Relaxed structures: P63/m Ti3Se4(10-10) on C2/m As2Te3(001)

4 cells of Ti3Se4(10-10) on 5 of As2Te3(001), with [1-21-6] along [1-50]; the film is strained by +2.7% and +2.0% in the plane and −1.6% along its normal. The learned potential PET-MAD placed the film on the substrate, for up to three pairs of terminations. DFT then relaxed up to 6 Å on each side of the interface, with the rest of the substrate held and the rest of the film rigid, and the same atoms of each slab alone.

The interface (60 As, 64 Se, 90 Te and 48 Ti atoms), relaxed in r2SCAN+rVV10:
262
Lattice="-10.0541 -7.3267 0 10.0541 -7.3267 0 0 0 60.48" pbc="T T F"
As -6.018 -7.676 7.656
As -1.996 -7.676 7.656
As 2.025 -7.676 7.656
As 6.047 -7.676 7.656
As 0.014 -0.349 7.656
Te 0.003 -12.551 8.503
Te -6.029 -5.224 8.503
Te -2.008 -5.224 8.503
Te 2.014 -5.224 8.503
Te 6.036 -5.224 8.503
Te -8.029 -8.746 9.093
Te -4.008 -8.746 9.093
Te 0.014 -8.746 9.093
Te 4.036 -8.746 9.093
Te 8.057 -8.746 9.093
As -8.047 -6.027 10.472
As -4.025 -6.027 10.472
As -0.003 -6.027 10.472
As 4.018 -6.027 10.472
As 8.04 -6.027 10.472
Te -2.01 -10.848 11.569
Te 2.012 -10.848 11.569
Te -4.021 -3.521 11.569
Te 0.001 -3.521 11.569
Te 4.022 -3.521 11.569
Te -0.002 -14.357 12.225
Te -6.034 -7.03 12.225
Te -2.012 -7.03 12.225
Te 2.009 -7.03 12.225
Te 6.031 -7.03 12.225
As 0 -11.829 13.321
As -6.032 -4.503 13.321
As -2.011 -4.503 13.321
As 2.011 -4.503 13.321
As 6.032 -4.503 13.321
Te -4.022 -9.211 14.781
Te 0 -9.211 14.781
Te 4.022 -9.211 14.781
Te -2.011 -1.884 14.781
Te 2.011 -1.884 14.781
Te -2.011 -12.734 15.252
Te 2.011 -12.734 15.252
Te -4.022 -5.407 15.252
Te 0 -5.407 15.252
Te 4.022 -5.407 15.252
As -2.011 -10.3 16.279
As 2.011 -10.3 16.279
As -4.022 -2.974 16.279
As 0 -2.974 16.279
As 4.022 -2.974 16.279
As 0 -14.109 17.533
As -6.032 -6.782 17.533
As -2.011 -6.782 17.533
As 2.011 -6.782 17.533
As 6.032 -6.782 17.533
Te -4.022 -11.675 18.559
Te 0 -11.675 18.559
Te 4.022 -11.675 18.559
Te -2.011 -4.349 18.559
Te 2.011 -4.349 18.559
Te -8.043 -7.872 19.031
Te -4.022 -7.872 19.031
Te 0 -7.872 19.031
Te 4.022 -7.872 19.031
Te 8.043 -7.872 19.031
As -2.011 -12.58 20.49
As 2.011 -12.58 20.49
As -4.022 -5.253 20.49
As 0 -5.253 20.49
As 4.022 -5.253 20.49
Te -6.032 -10.048 21.576
Te -2.011 -10.048 21.576
Te 2.011 -10.048 21.576
Te 6.032 -10.048 21.576
Te 0 -2.721 21.576
Te 0 -13.552 22.225
Te -6.032 -6.225 22.225
Te -2.011 -6.225 22.225
Te 2.011 -6.225 22.225
Te 6.032 -6.225 22.225
As -4.022 -11.02 23.311
As 0 -11.02 23.311
As 4.022 -11.02 23.311
As -2.011 -3.693 23.311
As 2.011 -3.693 23.311
Te -8.043 -8.401 24.771
Te -4.022 -8.401 24.771
Te 0 -8.401 24.771
Te 4.022 -8.401 24.771
Te 8.043 -8.401 24.771
Te -2.011 -11.924 25.242
Te 2.011 -11.924 25.242
Te -4.022 -4.597 25.242
Te 0 -4.597 25.242
Te 4.022 -4.597 25.242
As -6.033 -9.491 26.268
As -2.011 -9.491 26.268
As 2.011 -9.491 26.268
As 6.032 -9.491 26.268
As 0 -2.164 26.268
As 0 -13.299 27.522
As -6.032 -5.972 27.522
As -2.011 -5.972 27.522
As 2.011 -5.972 27.522
As 6.032 -5.972 27.522
Te -4.022 -10.866 28.549
Te 0 -10.866 28.549
Te 4.022 -10.866 28.549
Te -2.011 -3.539 28.549
Te 2.011 -3.539 28.549
Te -8.043 -7.062 29.02
Te -4.022 -7.062 29.02
Te 0 -7.062 29.02
Te 4.022 -7.062 29.02
Te 8.043 -7.062 29.02
As -2.011 -11.77 30.48
As 2.011 -11.77 30.48
As -4.022 -4.444 30.48
As 0 -4.443 30.48
As 4.022 -4.444 30.48
Te -6.087 -9.263 31.536
Te -1.964 -9.25 31.515
Te 2.074 -9.271 31.599
Te -0.065 -1.973 31.71
Te 6.001 -9.315 31.783
Te 6.039 -5.455 32.148
Te -0.003 -12.806 32.186
Te -6.057 -5.442 32.173
Te -2.067 -5.408 32.195
Te 2.062 -5.373 32.289
As -3.993 -10.301 33.255
As -0.055 -10.284 33.26
As 4.035 -10.338 33.419
As 2.121 -2.976 33.409
As -2.136 -2.904 33.466
Te -0.115 -7.491 34.144
Te -4.019 -7.608 34.44
Te 4.122 -7.556 34.839
Te 7.512 -7.596 34.931
Te -2.047 -11.017 35.149
Te -7.318 -7.267 35.287
Te 4.217 -3.836 35.271
Te -4.108 -3.934 35.415
Te 1.743 -11.135 35.527
Te 0.323 -3.908 35.554
As -1.954 -8.457 35.812
As 0.177 -0.29 35.829
As 1.742 -7.536 35.999
As -5.438 -8.827 36.374
As 5.812 -8.869 36.47
Ti 1.32 -13.276 37.384
Ti 1.224 -5.488 37.521
Ti 1.023 -2.01 37.48
Ti 1.482 -9.522 37.656
Se -1.014 -13.068 38.264
Se -0.833 -9.443 38.349
Se -1.085 -5.771 38.291
Se -1.243 -2.06 38.375
Se 2.387 -11.384 39.042
Se -7.789 -7.64 38.986
Se 2.37 -7.487 38.984
Se 2.273 -3.786 38.955
Ti -0.087 -7.493 39.847
Ti -0.155 -3.88 39.839
Ti -0.076 -11.359 39.856
Ti -0.161 -0.266 39.86
Se -2.33 -11.239 41.202
Se -2.331 -7.58 41.203
Se 7.681 -7.569 41.226
Se -2.367 -3.916 41.226
Se 0.7 -13.109 41.527
Se 0.695 -9.412 41.501
Se 0.699 -5.717 41.508
Se 0.676 -2.084 41.51
Se -5.664 -9.409 41.576
Se 4.365 -9.411 41.574
Se -5.677 -5.766 41.581
Se 4.369 -5.728 41.576
Ti 2.58 -11.26 41.675
Ti -7.476 -7.602 41.667
Ti 2.571 -7.569 41.655
Ti 2.572 -3.886 41.659
Ti -3.247 -9.407 42.754
Ti 6.784 -9.403 42.761
Ti -3.26 -5.752 42.758
Ti 6.79 -5.732 42.76
Ti -0.469 -11.255 42.969
Ti -0.469 -7.569 42.97
Ti 9.567 -7.58 42.978
Ti -0.484 -3.917 42.976
Se 1.942 -11.248 44.131
Ti -6.306 -9.42 44.06
Ti 3.748 -9.42 44.06
Se -8.112 -7.585 44.131
Se 1.942 -7.585 44.131
Ti -6.306 -5.757 44.06
Ti 3.748 -5.757 44.06
Se 1.942 -3.922 44.131
Se -4.399 -11.232 44.23
Se -4.399 -7.569 44.23
Se 5.655 -7.569 44.23
Se -4.399 -3.905 44.23
Se -1.376 -13.077 44.512
Se -1.376 -9.413 44.512
Se -1.376 -5.75 44.512
Se -1.376 -2.087 44.512
Ti -3.626 -9.402 45.919
Ti 6.428 -9.401 45.919
Ti -3.626 -5.738 45.919
Ti 6.428 -5.738 45.919
Se -6.077 -9.404 46.675
Se 3.978 -9.404 46.675
Se -6.077 -5.741 46.675
Se 3.978 -5.741 46.675
Se -2.676 -11.231 47.441
Se -2.676 -7.568 47.441
Se 7.378 -7.568 47.441
Se -2.676 -3.905 47.441
Ti -5.129 -7.565 48.198
Ti 4.925 -7.565 48.198
Ti -5.129 -3.902 48.198
Ti 4.925 -3.902 48.198
Se 2.714 -11.229 49.704
Se -7.34 -7.565 49.704
Se 2.714 -7.565 49.704
Se 2.714 -3.902 49.704
Se -0.521 -13.064 49.773
Se -0.521 -9.401 49.773
Se -0.521 -5.738 49.773
Se -0.521 -2.074 49.773
Se -4.271 -9.399 49.865
Se 5.783 -9.399 49.865
Se -4.271 -5.736 49.865
Se 5.783 -5.736 49.865
Ti -2.358 -11.232 49.994
Ti -2.358 -7.569 49.994
Ti 7.696 -7.569 49.994
Ti -2.358 -3.906 49.994
Ti 1.783 -13.058 51.269
Ti 1.783 -9.395 51.269
Ti 1.783 -5.732 51.269
Ti 1.783 -2.068 51.269
Ti 4.662 -11.232 51.362
Ti -5.392 -7.568 51.362
Ti 4.662 -7.568 51.362
Ti 4.662 -3.905 51.362
Ti -1.111 -13.059 52.146
Ti -1.111 -9.395 52.146
Ti -1.112 -5.732 52.146
Ti -1.111 -2.069 52.146
Se -2.904 -11.228 52.504
Se -2.904 -7.565 52.504
Se 7.15 -7.565 52.504
Se -2.904 -3.901 52.504
Se 0.627 -11.23 52.807
Se -9.427 -7.566 52.807
Se 0.628 -7.566 52.807
Se 0.628 -3.903 52.807
Se -6.299 -9.4 52.87
Se 3.755 -9.4 52.87
Se -6.299 -5.737 52.87
Se 3.755 -5.737 52.87

The strained slab of P63/m Ti3Se4(10-10) alone (64 Se and 48 Ti atoms), relaxed in r2SCAN+rVV10:
112
Lattice="-10.0541 -7.3267 0 10.0541 -7.3267 0 0 0 28.8" pbc="T T F"
Ti 1.104 -13.477 6.842
Ti 1.105 -5.414 6.898
Ti 0.998 -1.968 6.887
Se -1.232 -13.123 7.194
Se -1.246 -5.683 7.179
Se -0.78 -9.392 7.274
Se -1.321 -2.098 7.253
Se 2.392 -11.657 7.967
Se 2.434 -7.184 7.987
Ti 1.465 -9.418 8.127
Se 2.367 -3.718 8.112
Se -7.642 -7.704 8.177
Ti -0.174 -11.468 8.805
Ti -0.152 -7.314 8.8
Ti -0.165 -3.897 8.806
Ti -0.141 -0.283 8.782
Se -2.369 -11.247 10.249
Se 7.683 -7.567 10.294
Se -2.36 -7.544 10.254
Se -2.377 -3.917 10.291
Se 0.661 -9.407 10.485
Se 0.652 -13.121 10.553
Se 4.332 -9.406 10.62
Se 0.653 -5.684 10.561
Se 0.624 -2.079 10.552
Ti 2.535 -11.268 10.683
Se -5.669 -9.406 10.665
Ti -7.501 -7.623 10.748
Ti 2.54 -7.547 10.69
Se -5.704 -5.776 10.658
Se 4.344 -5.699 10.654
Ti 2.542 -3.854 10.736
Ti -3.251 -9.395 11.801
Ti 6.771 -9.401 11.812
Ti -3.279 -5.739 11.825
Ti 6.775 -5.73 11.82
Ti -0.493 -11.239 12.017
Ti -0.488 -7.568 12.024
Ti 9.567 -7.582 12.044
Ti -0.489 -3.898 12.044
Ti -6.329 -9.412 13.118
Ti 3.725 -9.412 13.118
Ti -6.329 -5.749 13.118
Ti 3.725 -5.749 13.118
Se 1.919 -11.24 13.19
Se -8.135 -7.577 13.19
Se 1.919 -7.577 13.19
Se 1.919 -3.914 13.19
Se -4.422 -11.224 13.289
Se -4.422 -7.561 13.289
Se 5.632 -7.561 13.289
Se -4.422 -3.897 13.289
Se -1.399 -13.069 13.571
Se -1.399 -9.405 13.571
Se -1.399 -5.742 13.571
Se -1.399 -2.079 13.571
Ti -3.649 -9.393 14.978
Ti 6.405 -9.393 14.978
Ti -3.649 -5.73 14.978
Ti 6.405 -5.73 14.978
Se -6.099 -9.396 15.734
Se 3.955 -9.396 15.734
Se -6.099 -5.733 15.734
Se 3.955 -5.733 15.734
Se -2.699 -11.223 16.499
Se -2.699 -7.56 16.499
Se 7.355 -7.56 16.499
Se -2.699 -3.897 16.499
Ti -5.152 -7.557 17.257
Ti 4.902 -7.557 17.257
Ti -5.152 -3.894 17.257
Ti 4.902 -3.894 17.257
Se -0.544 -13.056 18.832
Se 2.691 -11.221 18.763
Se -0.543 -9.393 18.832
Se -7.363 -7.557 18.763
Se 2.691 -7.557 18.763
Se -0.544 -5.73 18.832
Se 2.691 -3.894 18.763
Se -0.543 -2.066 18.832
Se -4.294 -9.391 18.924
Se 5.76 -9.391 18.924
Se -4.294 -5.728 18.924
Se 5.76 -5.728 18.924
Ti -2.381 -11.224 19.053
Ti -2.381 -7.561 19.053
Ti 7.673 -7.561 19.053
Ti -2.381 -3.898 19.053
Ti 1.76 -13.05 20.328
Ti 1.76 -9.387 20.328
Ti 1.76 -5.724 20.328
Ti 1.76 -2.06 20.328
Ti 4.639 -11.224 20.421
Ti -5.415 -7.561 20.421
Ti 4.639 -7.56 20.421
Ti 4.639 -3.897 20.421
Ti -1.134 -13.051 21.205
Ti -1.134 -9.387 21.205
Ti -1.134 -5.724 21.205
Ti -1.134 -2.061 21.205
Se -2.927 -11.22 21.563
Se -2.927 -7.557 21.563
Se 7.127 -7.557 21.563
Se -2.927 -3.893 21.563
Se 0.605 -11.222 21.866
Se -6.322 -9.392 21.929
Se 3.732 -9.392 21.929
Se -9.449 -7.558 21.866
Se 0.605 -7.558 21.866
Se -6.322 -5.729 21.929
Se 3.732 -5.729 21.929
Se 0.605 -3.895 21.866

The interface (60 As, 64 Se, 90 Te and 48 Ti atoms), relaxed in r2SCAN+rVV10:
262
Lattice="-10.0541 -7.3267 0 10.0541 -7.3267 0 0 0 60.48" pbc="T T F"
As -6.018 -7.676 7.344
As -1.996 -7.676 7.344
As 2.025 -7.676 7.344
As 6.047 -7.676 7.344
As 0.014 -0.349 7.344
Te 0.003 -12.551 8.191
Te -6.029 -5.224 8.191
Te -2.008 -5.224 8.191
Te 2.014 -5.224 8.191
Te 6.036 -5.224 8.191
Te -8.029 -8.746 8.781
Te -4.008 -8.746 8.781
Te 0.014 -8.746 8.781
Te 4.036 -8.746 8.781
Te 8.057 -8.746 8.781
As -8.047 -6.027 10.161
As -4.025 -6.027 10.161
As -0.003 -6.027 10.161
As 4.018 -6.027 10.161
As 8.04 -6.027 10.161
Te -2.01 -10.848 11.257
Te 2.012 -10.848 11.257
Te -4.021 -3.521 11.257
Te 0.001 -3.521 11.257
Te 4.022 -3.521 11.257
Te -0.002 -14.357 11.913
Te -6.034 -7.03 11.913
Te -2.012 -7.03 11.913
Te 2.009 -7.03 11.913
Te 6.031 -7.03 11.913
As 0 -11.829 13.009
As -6.032 -4.503 13.009
As -2.011 -4.503 13.009
As 2.011 -4.503 13.009
As 6.032 -4.503 13.009
Te -4.022 -9.211 14.469
Te 0 -9.211 14.469
Te 4.022 -9.211 14.469
Te -2.011 -1.884 14.469
Te 2.011 -1.884 14.469
Te -2.011 -12.734 14.941
Te 2.011 -12.734 14.941
Te -4.022 -5.407 14.941
Te 0 -5.407 14.941
Te 4.022 -5.407 14.941
As -2.011 -10.3 15.967
As 2.011 -10.3 15.967
As -4.022 -2.974 15.967
As 0 -2.974 15.967
As 4.022 -2.974 15.967
As 0 -14.109 17.221
As -6.032 -6.782 17.221
As -2.011 -6.782 17.221
As 2.011 -6.782 17.221
As 6.032 -6.782 17.221
Te -4.022 -11.675 18.247
Te 0 -11.675 18.247
Te 4.022 -11.675 18.247
Te -2.011 -4.349 18.247
Te 2.011 -4.349 18.247
Te -8.043 -7.872 18.719
Te -4.022 -7.872 18.719
Te 0 -7.872 18.719
Te 4.022 -7.872 18.719
Te 8.043 -7.872 18.719
As -2.011 -12.58 20.178
As 2.011 -12.58 20.178
As -4.022 -5.253 20.178
As 0 -5.253 20.178
As 4.022 -5.253 20.178
Te -6.032 -10.048 21.264
Te -2.011 -10.048 21.264
Te 2.011 -10.048 21.264
Te 6.032 -10.048 21.264
Te 0 -2.721 21.264
Te 0 -13.552 21.914
Te -6.032 -6.225 21.914
Te -2.011 -6.225 21.914
Te 2.011 -6.225 21.914
Te 6.032 -6.225 21.914
As -4.022 -11.02 22.999
As 0 -11.02 22.999
As 4.022 -11.02 22.999
As -2.011 -3.693 22.999
As 2.011 -3.693 22.999
Te -8.043 -8.401 24.459
Te -4.022 -8.401 24.459
Te 0 -8.401 24.459
Te 4.022 -8.401 24.459
Te 8.043 -8.401 24.459
Te -2.011 -11.924 24.93
Te 2.011 -11.924 24.93
Te -4.022 -4.597 24.93
Te 0 -4.597 24.93
Te 4.022 -4.597 24.93
As -6.033 -9.491 25.957
As -2.011 -9.491 25.957
As 2.011 -9.491 25.957
As 6.032 -9.491 25.957
As 0 -2.164 25.957
As 0 -13.299 27.211
As -6.032 -5.972 27.211
As -2.011 -5.972 27.211
As 2.011 -5.972 27.211
As 6.032 -5.972 27.211
Te -4.022 -10.866 28.237
Te 0 -10.866 28.237
Te 4.022 -10.866 28.237
Te -2.011 -3.539 28.237
Te 2.011 -3.539 28.237
Te -8.043 -7.062 28.709
Te -4.022 -7.062 28.709
Te 0 -7.062 28.709
Te 4.022 -7.062 28.709
Te 8.043 -7.062 28.709
As -2.011 -11.77 30.168
As 2.011 -11.77 30.168
As -4.022 -4.444 30.168
As 0 -4.443 30.168
As 4.022 -4.444 30.168
Te 1.975 -9.262 31.221
Te -2.026 -9.283 31.289
Te 6.052 -9.27 31.253
Te 0.008 -1.954 31.291
Te -6.035 -9.274 31.436
Te 0.006 -12.781 31.861
Te -6.04 -5.458 31.923
Te -2.01 -5.465 31.85
Te 2 -5.411 31.919
Te 6.036 -5.437 31.897
As 0.061 -10.323 32.992
As 4.015 -10.297 32.985
As -2.075 -3.008 33.003
As -3.973 -10.278 33.079
As 1.962 -2.932 33.087
Te 7.942 -7.605 34.247
Te 4.009 -7.534 34.221
Te 0.078 -7.581 34.263
Te -8.419 -7.569 34.547
Te -3.653 -7.606 34.458
Te 2.063 -11.064 34.943
Te -4.112 -3.786 34.87
Te 4.024 -3.654 35.043
Te -1.829 -11.243 35.071
Te -0.186 -3.882 35.141
As 2.074 -8.568 35.75
As 5.938 -8.611 35.713
As -6.017 -8.485 35.673
As -1.682 -8.762 35.865
As -0.351 -1.404 35.919
Se 4.032 -8.475 38.312
Se -2.984 -6.589 38.273
Se 7.127 -6.63 38.259
Se -6.026 -4.786 38.255
Se 4.032 -4.833 38.317
Se -2.896 -2.949 38.291
Se -3.036 -10.301 38.359
Se -6.054 -8.476 38.427
Se 0.679 -13.89 38.597
Se 0.621 -10.285 38.585
Se 0.639 -6.64 38.582
Ti -1.244 -8.453 38.723
Se 0.71 -2.999 38.657
Ti -1.086 -1.111 38.735
Ti -1.218 -12.096 38.782
Ti -1.169 -4.799 38.781
Ti 3.081 -10.318 39.768
Ti -6.969 -6.557 39.794
Ti 3.078 -6.631 39.787
Ti 3.102 -3.04 39.828
Ti 6.064 -8.465 39.879
Ti -4.008 -8.437 39.912
Ti -4.018 -4.766 39.865
Ti 6.034 -4.833 39.902
Ti 0.112 -13.952 41.087
Ti 0.099 -10.285 41.083
Ti 0.104 -6.636 41.085
Ti 0.106 -2.96 41.111
Se -1.718 -12.128 41.221
Se -1.71 -8.455 41.204
Se 8.359 -8.456 41.185
Se -1.717 -4.794 41.209
Se 1.982 -12.111 41.287
Se -8.05 -8.453 41.276
Se 1.987 -8.47 41.27
Se 1.982 -4.819 41.297
Se 5.064 -10.284 41.421
Se 5.067 -6.662 41.438
Se -4.979 -6.596 41.439
Se -4.968 -10.306 41.464
Ti 2.842 -10.294 42.938
Ti -7.212 -6.631 42.938
Ti 2.842 -6.631 42.938
Ti 2.842 -2.967 42.938
Se 0.392 -13.96 43.694
Se 0.392 -10.297 43.694
Se 0.392 -6.633 43.694
Se 0.392 -2.97 43.694
Se -6.262 -8.46 44.459
Se 3.792 -8.46 44.459
Se -6.262 -4.797 44.459
Se 3.792 -4.797 44.459
Ti 1.339 -12.121 45.217
Ti 1.339 -8.457 45.217
Ti 1.339 -4.794 45.217
Ti 1.339 -1.131 45.217
Se -0.903 -12.113 46.624
Se -0.903 -8.45 46.624
Se -0.904 -4.787 46.624
Se -0.903 -1.123 46.624
Se 2.123 -10.292 46.904
Se -7.931 -6.629 46.904
Se 2.123 -6.629 46.904
Se 2.123 -2.966 46.904
Se -4.223 -10.278 47.006
Se 5.831 -10.278 47.006
Se -4.223 -6.615 47.006
Se 5.831 -6.615 47.006
Ti -6.029 -8.439 47.076
Ti 4.025 -8.439 47.076
Ti -6.029 -4.775 47.076
Ti 4.025 -4.775 47.076
Ti -1.794 -10.27 48.181
Ti -1.794 -6.606 48.181
Ti 8.26 -6.606 48.181
Ti -1.794 -2.943 48.181
Ti 0.949 -12.116 48.387
Ti 0.949 -8.453 48.387
Ti 0.949 -4.79 48.387
Ti 0.949 -1.126 48.387
Se 3.382 -12.109 49.543
Ti -4.869 -10.275 49.454
Ti 5.185 -10.275 49.454
Se -6.673 -8.446 49.543
Se 3.381 -8.446 49.543
Ti -4.869 -6.611 49.454
Ti 5.185 -6.611 49.454
Se 3.381 -4.782 49.543
Se -2.97 -12.107 49.642
Se -2.97 -8.444 49.642
Se 7.084 -8.444 49.642
Se -2.97 -4.78 49.642
Se 0.055 -13.946 49.93
Se 0.055 -10.283 49.93
Se 0.055 -6.62 49.93
Se 0.055 -2.956 49.93
Ti -2.176 -10.281 51.378
Ti -2.176 -6.617 51.378
Ti 7.878 -6.617 51.378
Ti -2.176 -2.954 51.378
Se -4.716 -10.277 52.13
Se 5.338 -10.277 52.13
Se -4.716 -6.614 52.13
Se 5.338 -6.614 52.13
Se -1.104 -12.11 52.912
Se -1.104 -8.446 52.912
Se -1.104 -4.783 52.912
Se -1.104 -1.119 52.912
Ti -3.444 -12.107 53.177
Ti -3.444 -8.444 53.177
Ti 6.61 -8.444 53.177
Ti -3.444 -4.781 53.177

The strained slab of P63/m Ti3Se4(10-10) alone (64 Se and 48 Ti atoms), relaxed in r2SCAN+rVV10:
112
Lattice="-10.0541 -7.3267 0 10.0541 -7.3267 0 0 0 28" pbc="T T F"
Se -6.031 -8.481 6.547
Se 4.023 -8.481 6.547
Se -6.031 -4.817 6.547
Se 4.023 -4.817 6.547
Se -2.926 -10.312 6.573
Se -2.926 -6.649 6.573
Se 7.128 -6.649 6.573
Se -2.926 -2.986 6.573
Se 0.63 -13.976 6.894
Se 0.63 -10.312 6.894
Se 0.63 -6.649 6.894
Se 0.63 -2.986 6.894
Ti -1.193 -12.144 7.167
Ti -1.193 -8.481 7.167
Ti -1.193 -4.817 7.167
Ti -1.193 -1.154 7.167
Ti 3.082 -10.312 8.033
Ti -6.972 -6.649 8.033
Ti 3.083 -6.649 8.033
Ti 3.082 -2.986 8.033
Ti -4.039 -8.481 8.148
Ti 6.015 -8.481 8.148
Ti -4.039 -4.817 8.148
Ti 6.015 -4.817 8.148
Ti 0.089 -13.976 9.398
Ti 0.089 -10.312 9.398
Ti 0.089 -6.649 9.398
Ti 0.089 -2.986 9.398
Se 1.987 -12.144 9.549
Se -8.067 -8.481 9.549
Se 1.987 -8.481 9.549
Se 1.987 -4.817 9.549
Se -1.753 -12.144 9.566
Se -1.753 -8.481 9.566
Se 8.301 -8.481 9.566
Se -1.753 -4.818 9.566
Se -5.003 -10.312 9.693
Se 5.051 -10.312 9.693
Se -5.003 -6.649 9.693
Se 5.051 -6.649 9.693
Ti 2.841 -10.312 11.218
Ti -7.213 -6.649 11.218
Ti 2.841 -6.649 11.218
Ti 2.841 -2.985 11.218
Se 0.39 -13.978 11.974
Se 0.39 -10.315 11.974
Se 0.39 -6.652 11.974
Se 0.39 -2.988 11.974
Se -6.264 -8.478 12.74
Se 3.79 -8.478 12.74
Se -6.264 -4.815 12.74
Se 3.79 -4.815 12.74
Ti 1.338 -12.139 13.497
Ti 1.338 -8.476 13.497
Ti 1.338 -4.812 13.497
Ti 1.338 -1.149 13.497
Se -0.905 -12.132 14.905
Se -0.905 -8.468 14.905
Se -0.905 -4.805 14.905
Se -0.905 -1.141 14.905
Se 2.121 -10.31 15.184
Se -7.933 -6.647 15.184
Se 2.121 -6.647 15.184
Se 2.121 -2.984 15.184
Se -4.224 -10.296 15.286
Se 5.83 -10.296 15.286
Se -4.224 -6.633 15.286
Se 5.83 -6.633 15.286
Ti -6.031 -8.457 15.356
Ti 4.023 -8.457 15.356
Ti -6.031 -4.793 15.356
Ti 4.023 -4.793 15.356
Ti -1.796 -10.288 16.461
Ti -1.796 -6.624 16.461
Ti 8.259 -6.624 16.461
Ti -1.796 -2.961 16.461
Ti 0.947 -12.134 16.668
Ti 0.947 -8.471 16.668
Ti 0.947 -4.808 16.668
Ti 0.947 -1.144 16.668
Ti -4.871 -10.293 17.734
Ti 5.184 -10.293 17.734
Ti -4.871 -6.629 17.734
Ti 5.184 -6.629 17.734
Se 3.38 -12.127 17.824
Se -6.674 -8.464 17.824
Se 3.38 -8.464 17.824
Se 3.38 -4.8 17.824
Se -2.972 -12.125 17.923
Se -2.972 -8.462 17.923
Se 7.082 -8.462 17.923
Se -2.972 -4.798 17.923
Se 0.053 -13.964 18.21
Se 0.054 -10.301 18.21
Se 0.053 -6.638 18.21
Se 0.054 -2.974 18.21
Ti -2.178 -10.299 19.658
Ti -2.178 -6.635 19.658
Ti 7.876 -6.635 19.658
Ti -2.178 -2.972 19.658
Se -4.717 -10.295 20.41
Se 5.337 -10.295 20.41
Se -4.717 -6.632 20.41
Se 5.337 -6.632 20.41
Se -1.106 -12.128 21.193
Se -1.106 -8.464 21.193
Se -1.106 -4.801 21.193
Se -1.106 -1.138 21.193
Ti -3.446 -12.125 21.458
Ti -3.446 -8.462 21.458
Ti 6.608 -8.462 21.458
Ti -3.446 -4.799 21.458
